Relaxed structures from a DFT study of N on O's site in amorphous In-Ga-Zn oxide (In:Ga:Zn = 1:4:1)

They can include metastable forms and reference structures, such as a clean host or a free molecule. Learned potentials proposed many of the starting structures, and made any amorphous part.

A periodic cell (Ga48In12NO101Zn12, charge -1), relaxed in HSE06:
174
Lattice="12.8 0 0 0 12.8 0 0 0 12.8" pbc="T T T"
O 5.422 0.043 0.241
O 7.556 4.591 0.157
O 0.026 3.921 0.299
Zn 11.955 5.692 0.285
O 11.159 10.769 0.31
O 2.754 5.904 0.395
O 8.507 9.981 0.388
O 11.786 1.273 0.549
Ga 5.332 1.931 0.547
O 9.611 2.961 0.562
O 5.167 3.965 0.611
In 6.951 11.411 0.693
Zn 1.736 7.564 0.921
Ga 1.332 10.733 0.967
Ga 2.602 0.784 1.105
Zn 8.717 1.379 1.237
O 10.312 5.596 1.22
O 10.825 8.383 1.31
Zn 1.457 4.609 1.353
O 7.925 6.927 1.479
Ga 4.28 8.841 1.54
O 2.822 11.801 1.532
Ga 9.898 10.034 1.643
O 6.811 2.123 1.687
O 0.375 6.416 1.794
O 5.744 9.953 1.844
O 4.047 1.659 1.929
Ga 6.943 4.048 1.888
In 4.237 5.393 1.854
O 1.457 1.89 2.048
Ga 10.02 3.994 2.03
O 5.032 7.248 2.001
Ga 9.628 7.166 2.092
O 2.514 8.967 2.11
Ga 12.445 1.819 2.183
Zn 6.809 8.104 2.46
O 0.568 11.105 2.557
O 7.16 12.065 2.687
O 11.52 3.288 2.923
O 2.628 4.407 2.919
O 8.897 8.866 2.924
O 8.459 4.078 3
O 10.184 11.343 2.953
O 9.335 1.229 3.084
In 5.697 0.966 3.195
O 5.689 4.608 3.168
Ga 12.397 6.965 3.371
Ga 2.866 11.745 3.393
Ga 11.934 11.559 3.524
O 12.087 0.684 3.613
O 4.696 12.037 3.644
O 10.564 6.624 3.702
O 0.105 8.648 3.834
Ga 6.054 10.691 3.813
In 2.627 2.392 3.904
Ga 8.588 12.453 3.889
Ga 1.974 8.783 4.123
O 6.207 8.82 4.162
Ga 10.621 1.393 4.418
O 3.12 7.346 4.408
O 2.171 0.312 4.469
Zn 8.232 2.866 4.494
Zn 12.334 4.127 4.495
Zn 2.313 5.594 4.526
O 2.878 10.324 4.511
O 7.217 1.132 4.632
O 4.637 2.347 4.633
O 0.38 5.881 4.677
Ga 8.919 9.392 4.654
O 7.929 10.93 4.824
Ga 5.216 4.246 4.928
O 0.989 2.978 5.072
O 12.569 11.281 5.246
O 10.547 9.802 5.342
O 10.115 2.829 5.398
In 4.932 7.812 5.395
O 9.773 0.085 5.464
Ga 9.962 6.701 5.464
Ga 12.276 9.265 5.632
O 3.526 4.587 5.745
O 5.887 5.963 5.712
O 8.525 7.842 5.684
O 5.661 10.815 5.742
O 6.777 3.54 5.811
Ga 0.982 12.575 5.806
O 9.141 5.195 6.14
O 1.182 8.784 6.087
In 5.965 1.483 6.29
O 11.442 7.42 6.293
In 3.741 11.028 6.352
Ga 7.322 5.174 6.55
O 12.016 4.463 6.55
Ga 0.382 2.817 6.846
Ga 12.739 6.213 6.823
Ga 7.135 11.127 6.756
Zn 10.412 11.077 6.826
O 0.206 0.98 6.936
O 4.363 0.257 6.985
Ga 10.162 3.752 7.041
N 3.948 8.883 7.001
Ga 9.12 0.747 7.133
O 1.875 11.534 7.086
O 7.409 0.087 7.166
O 1.77 6.374 7.225
O 8.584 10.102 7.336
Ga 2.248 8.21 7.447
Ga 2.946 4.915 7.463
Ga 8.106 8.354 7.452
O 11.94 9.965 7.73
O 8.805 2.457 7.807
O 1.739 3.536 7.931
O 6.455 7.791 7.961
O 10.333 12.57 8.074
O 5.819 2.196 8.338
O 11.66 2.634 8.26
Ga 0.797 10.681 8.306
O 7.353 5.252 8.394
Ga 5.211 9.097 8.353
O 6.162 10.68 8.438
O 10.205 4.832 8.608
O 9.244 7.511 8.605
Ga 4.442 0.924 8.661
O 12.411 6.957 8.685
In 11.045 8.466 8.846
O 3.954 5.419 8.862
In 11.942 0.657 9.019
Zn 5.724 6.122 9.013
O 1.699 9.218 8.97
Ga 7.473 2.264 9.197
Ga 8.85 5.83 9.318
O 2.966 1.641 9.494
Ga 11.458 3.943 9.544
O 0.446 11.954 9.553
Ga 1.518 3.145 9.744
O 7.809 0.579 9.911
Ga 6.736 11.732 9.855
O 0.289 4.621 10.008
O 4.607 8.566 9.983
O 5.099 12.694 10.029
Ga 0.44 6.449 10.228
O 8.418 11.012 10.426
O 0.346 1.922 10.588
O 7.713 3.401 10.635
O 2.105 7.069 10.62
O 10.436 9.037 10.784
In 2.666 9.091 10.902
Zn 1.657 12.534 10.932
O 10.875 0.17 10.972
O 5.574 5.685 11.022
Ga 3.653 2.244 11.082
O 10.73 3.334 11.09
O 2.683 3.776 11.072
In 3.503 5.689 11.135
O 9.075 5.738 11.12
Ga 9.076 12.661 11.058
O 3.006 11.105 11.199
O 7.355 8.22 11.353
Ga 8.735 9.504 11.409
O 5.398 2.395 11.495
Ga 5.661 8.922 11.453
O 5.986 10.766 11.532
Ga 6.218 4.103 11.716
O 12.247 6.94 11.676
Ga 4.491 12.034 11.672
Ga 9.088 3.959 11.855
O 2.981 0.886 12.113
Ga 12.132 2.591 12.058
Zn 7.851 6.6 12.415
In 11.811 8.87 12.357
O 4.159 8.667 12.491
Ga 11.739 12.376 12.514
O 1.104 9.215 12.62
O 0.74 12.116 12.613
O 8.473 12.79 12.78
